Relaxed structures from a DFT study of the reaction NH2* → NH* + H* (ligand's decomposition on a metal; following NH3 → NH2* + H) on bare Ru(0001)

They can include metastable forms and reference structures, such as a clean host or a free molecule. Learned potentials proposed many of the starting structures, and made any amorphous part.

A slab (H2NRu64), relaxed in r2SCAN+rVV10 with the first 32 atoms held:
67
Lattice="10.788 0 0 -5.394 9.3427 0 0 0 22.5" pbc="T T F"
Ru 0 1.557 6
Ru 2.697 1.557 6
Ru 5.394 1.557 6
Ru 8.091 1.557 6
Ru -1.348 3.893 6
Ru 1.349 3.893 6
Ru 4.046 3.893 6
Ru 6.743 3.893 6
Ru -2.697 6.229 6
Ru 0 6.229 6
Ru 2.697 6.229 6
Ru 5.394 6.229 6
Ru -4.045 8.564 6
Ru -1.348 8.564 6
Ru 1.349 8.564 6
Ru 4.046 8.564 6
Ru 1.349 0.779 8.126
Ru 4.045 0.779 8.126
Ru 6.743 0.779 8.126
Ru 9.44 0.779 8.126
Ru 0 3.114 8.126
Ru 2.697 3.114 8.126
Ru 5.394 3.114 8.126
Ru 8.091 3.114 8.126
Ru -1.348 5.45 8.126
Ru 1.349 5.45 8.126
Ru 4.046 5.45 8.126
Ru 6.743 5.45 8.126
Ru -2.697 7.786 8.126
Ru 0 7.786 8.126
Ru 2.697 7.786 8.126
Ru 5.394 7.786 8.126
Ru -0.01 6.223 10.247
Ru 2.695 6.219 10.249
Ru 5.399 6.222 10.245
Ru 2.695 1.543 10.255
Ru -0.001 1.558 10.254
Ru 5.391 1.559 10.254
Ru 8.089 1.559 10.251
Ru -1.349 3.893 10.253
Ru 1.337 3.9 10.253
Ru 4.054 3.9 10.253
Ru 6.739 3.893 10.253
Ru -2.699 6.226 10.259
Ru -4.05 8.565 10.252
Ru -1.348 8.565 10.252
Ru 1.343 8.56 10.252
Ru 4.048 8.561 10.252
Ru 1.338 0.767 12.304
Ru 4.05 0.766 12.304
Ru 6.738 0.786 12.302
Ru 9.437 0.786 12.301
Ru -0.011 3.103 12.306
Ru 2.693 3.058 12.269
Ru 5.402 3.102 12.305
Ru 8.087 3.113 12.307
Ru -1.35 5.447 12.302
Ru 6.736 5.448 12.301
Ru -2.699 7.783 12.303
Ru -0.008 7.792 12.299
Ru 2.695 7.838 12.281
Ru 5.396 7.79 12.299
Ru 1.381 5.442 12.369
Ru 4.006 5.445 12.371
N 2.694 5.395 14.017
H 2.694 4.572 14.613
H 2.693 6.21 14.623

A slab (H2NRu64), relaxed in r2SCAN+rVV10 with the first 32 atoms held:
67
Lattice="10.788 0 0 -5.394 9.3427 0 0 0 22.5" pbc="T T F"
Ru 0 1.557 6
Ru 2.697 1.557 6
Ru 5.394 1.557 6
Ru 8.091 1.557 6
Ru -1.348 3.893 6
Ru 1.348 3.893 6
Ru 4.045 3.893 6
Ru 6.743 3.893 6
Ru -2.697 6.228 6
Ru 0 6.228 6
Ru 2.697 6.228 6
Ru 5.394 6.228 6
Ru -4.045 8.564 6
Ru -1.348 8.564 6
Ru 1.348 8.564 6
Ru 4.045 8.564 6
Ru 1.348 0.779 8.126
Ru 4.045 0.779 8.126
Ru 6.743 0.779 8.126
Ru 9.44 0.779 8.126
Ru 0 3.114 8.126
Ru 2.697 3.114 8.126
Ru 5.394 3.114 8.126
Ru 8.091 3.114 8.126
Ru -1.348 5.45 8.126
Ru 1.348 5.45 8.126
Ru 4.045 5.45 8.126
Ru 6.743 5.45 8.126
Ru -2.697 7.786 8.126
Ru 0 7.786 8.126
Ru 2.697 7.786 8.126
Ru 5.394 7.786 8.126
Ru 2.704 1.555 10.246
Ru 1.355 3.899 10.249
Ru -0.001 6.24 10.247
Ru 0.004 1.556 10.253
Ru 5.392 1.56 10.253
Ru 8.088 1.558 10.252
Ru -1.349 3.9 10.253
Ru 4.043 3.882 10.253
Ru 6.739 3.895 10.254
Ru -2.697 6.228 10.252
Ru 2.684 6.235 10.252
Ru 5.404 6.237 10.255
Ru -4.049 8.568 10.252
Ru -1.348 8.567 10.258
Ru 1.348 8.565 10.252
Ru 4.043 8.565 10.254
Ru 1.345 0.775 12.299
Ru 4.045 0.782 12.301
Ru 6.741 0.782 12.307
Ru 9.431 0.778 12.302
Ru -0.046 3.09 12.281
Ru 5.41 3.115 12.305
Ru 8.081 3.114 12.302
Ru -1.358 5.454 12.299
Ru 4.092 5.482 12.269
Ru 6.754 5.453 12.305
Ru -2.696 7.79 12.303
Ru 0 7.791 12.302
Ru 2.702 7.802 12.305
Ru 5.399 7.8 12.305
Ru 2.679 3.151 12.37
Ru 1.371 5.423 12.368
N 2.07 4.314 14.017
H 1.364 3.907 14.624
H 2.783 4.726 14.612

A slab (H2NRu64), relaxed in r2SCAN+rVV10 with the first 32 atoms held:
67
Lattice="10.788 0 0 -5.394 9.3427 0 0 0 22.5" pbc="T T F"
Ru 0 1.557 6
Ru 2.697 1.557 6
Ru 5.394 1.557 6
Ru 8.091 1.557 6
Ru -1.348 3.893 6
Ru 1.348 3.893 6
Ru 4.045 3.893 6
Ru 6.743 3.893 6
Ru -2.697 6.228 6
Ru 0 6.228 6
Ru 2.697 6.228 6
Ru 5.394 6.228 6
Ru -4.045 8.564 6
Ru -1.348 8.564 6
Ru 1.348 8.564 6
Ru 4.045 8.564 6
Ru 1.348 0.779 8.126
Ru 4.045 0.779 8.126
Ru 6.743 0.779 8.126
Ru 9.44 0.779 8.126
Ru 0 3.114 8.126
Ru 2.697 3.114 8.126
Ru 5.394 3.114 8.126
Ru 8.091 3.114 8.126
Ru -1.348 5.45 8.126
Ru 1.348 5.45 8.126
Ru 4.045 5.45 8.126
Ru 6.743 5.45 8.126
Ru -2.697 7.786 8.126
Ru 0 7.786 8.126
Ru 2.697 7.786 8.126
Ru 5.394 7.786 8.126
Ru 5.389 1.559 10.249
Ru 1.35 3.897 10.214
Ru 6.738 3.898 10.248
Ru -2.71 6.236 10.247
Ru -4.048 8.553 10.247
Ru -1.352 8.566 10.249
Ru 1.345 8.564 10.249
Ru 4.045 8.563 10.248
Ru -0.008 1.567 10.266
Ru 2.697 1.568 10.26
Ru 8.089 1.558 10.253
Ru -1.345 3.886 10.266
Ru 4.037 3.887 10.267
Ru 0.007 6.228 10.261
Ru 2.684 6.228 10.267
Ru 5.403 6.237 10.254
Ru 1.353 0.722 12.294
Ru 4.029 0.801 12.305
Ru 6.729 0.776 12.298
Ru 9.445 0.776 12.321
Ru 5.372 3.113 12.305
Ru 8.088 3.128 12.32
Ru 6.745 5.441 12.301
Ru -1.398 5.489 12.296
Ru 4.086 5.478 12.298
Ru -2.69 7.794 12.299
Ru 0.008 7.768 12.305
Ru 2.682 7.774 12.305
Ru 5.385 7.798 12.3
Ru -0.054 3.088 12.386
Ru 2.776 3.069 12.383
Ru 1.346 5.544 12.382
H 9.439 2.335 13.454
N 1.374 3.91 13.533
H 1.389 3.917 14.551

A slab (H2NRu64), relaxed in r2SCAN+rVV10 with the first 32 atoms held:
67
Lattice="10.788 0 0 -5.394 9.3427 0 0 0 22.5" pbc="T T F"
Ru 0 1.557 6
Ru 2.697 1.557 6
Ru 5.394 1.557 6
Ru 8.091 1.557 6
Ru -1.348 3.893 6
Ru 1.348 3.893 6
Ru 4.045 3.893 6
Ru 6.743 3.893 6
Ru -2.697 6.228 6
Ru 0 6.228 6
Ru 2.697 6.228 6
Ru 5.394 6.228 6
Ru -4.045 8.564 6
Ru -1.348 8.564 6
Ru 1.348 8.564 6
Ru 4.045 8.564 6
Ru 1.348 0.779 8.126
Ru 4.045 0.779 8.126
Ru 6.743 0.779 8.126
Ru 9.44 0.779 8.126
Ru 0 3.114 8.126
Ru 2.697 3.114 8.126
Ru 5.394 3.114 8.126
Ru 8.091 3.114 8.126
Ru -1.348 5.45 8.126
Ru 1.348 5.45 8.126
Ru 4.045 5.45 8.126
Ru 6.743 5.45 8.126
Ru -2.697 7.786 8.126
Ru 0 7.786 8.126
Ru 2.697 7.786 8.126
Ru 5.394 7.786 8.126
Ru 5.392 1.559 10.244
Ru 8.09 1.559 10.249
Ru 1.346 3.897 10.213
Ru 5.402 6.237 10.247
Ru -4.049 8.554 10.246
Ru -1.353 8.564 10.248
Ru 1.348 8.566 10.247
Ru 4.043 8.567 10.249
Ru -0.005 1.569 10.264
Ru 2.699 1.568 10.269
Ru -1.346 3.889 10.266
Ru 4.033 3.888 10.258
Ru 6.737 3.896 10.254
Ru -2.71 6.235 10.253
Ru 0.007 6.226 10.264
Ru 2.686 6.229 10.259
Ru 1.327 0.724 12.321
Ru 4.055 0.784 12.325
Ru 6.732 0.781 12.293
Ru 9.451 0.802 12.305
Ru 5.373 3.123 12.304
Ru 8.106 3.113 12.306
Ru 6.734 5.442 12.301
Ru -1.394 5.477 12.298
Ru 4.087 5.474 12.292
Ru -2.693 7.777 12.3
Ru 0.007 7.774 12.301
Ru 2.68 7.768 12.304
Ru 5.382 7.797 12.297
Ru -0.096 3.071 12.38
Ru 2.759 3.091 12.415
Ru 1.343 5.554 12.38
H 2.706 1.502 13.41
N 1.307 3.933 13.522
H 1.287 3.916 14.54

A slab (H2NRu64), relaxed in r2SCAN+rVV10 with the first 32 atoms held:
67
Lattice="10.788 0 0 -5.394 9.3427 0 0 0 22.5" pbc="T T F"
Ru 0 1.557 6
Ru 2.697 1.557 6
Ru 5.394 1.557 6
Ru 8.091 1.557 6
Ru -1.348 3.893 6
Ru 1.348 3.893 6
Ru 4.045 3.893 6
Ru 6.743 3.893 6
Ru -2.697 6.228 6
Ru 0 6.228 6
Ru 2.697 6.228 6
Ru 5.394 6.228 6
Ru -4.045 8.564 6
Ru -1.348 8.564 6
Ru 1.348 8.564 6
Ru 4.045 8.564 6
Ru 1.348 0.779 8.126
Ru 4.045 0.779 8.126
Ru 6.743 0.779 8.126
Ru 9.44 0.779 8.126
Ru 0 3.114 8.126
Ru 2.697 3.114 8.126
Ru 5.394 3.114 8.126
Ru 8.091 3.114 8.126
Ru -1.348 5.45 8.126
Ru 1.348 5.45 8.126
Ru 4.045 5.45 8.126
Ru 6.743 5.45 8.126
Ru -2.697 7.786 8.126
Ru 0 7.786 8.126
Ru 2.697 7.786 8.126
Ru 5.394 7.786 8.126
Ru 5.39 1.555 10.244
Ru 8.087 1.558 10.249
Ru 1.346 3.895 10.213
Ru -2.704 6.238 10.241
Ru -4.048 8.551 10.248
Ru 4.043 8.566 10.249
Ru -0.006 1.569 10.263
Ru 2.696 1.569 10.261
Ru -1.344 3.888 10.263
Ru 4.036 3.886 10.269
Ru 6.739 3.897 10.255
Ru 0.006 6.226 10.267
Ru 2.68 6.231 10.258
Ru 5.401 6.234 10.255
Ru -1.354 8.568 10.253
Ru 1.347 8.565 10.254
Ru 1.344 0.729 12.293
Ru 4.024 0.806 12.304
Ru 6.739 0.781 12.298
Ru 9.444 0.802 12.304
Ru 5.367 3.099 12.327
Ru 8.119 3.11 12.305
Ru -1.396 5.474 12.295
Ru 4.073 5.487 12.312
Ru 6.754 5.454 12.323
Ru -2.693 7.794 12.3
Ru 0.008 7.766 12.307
Ru 2.686 7.769 12.307
Ru 5.379 7.803 12.301
Ru -0.092 3.069 12.379
Ru 2.766 3.058 12.38
Ru 1.343 5.551 12.379
H 5.412 4.675 13.39
N 1.339 3.894 13.505
H 1.34 3.891 14.524
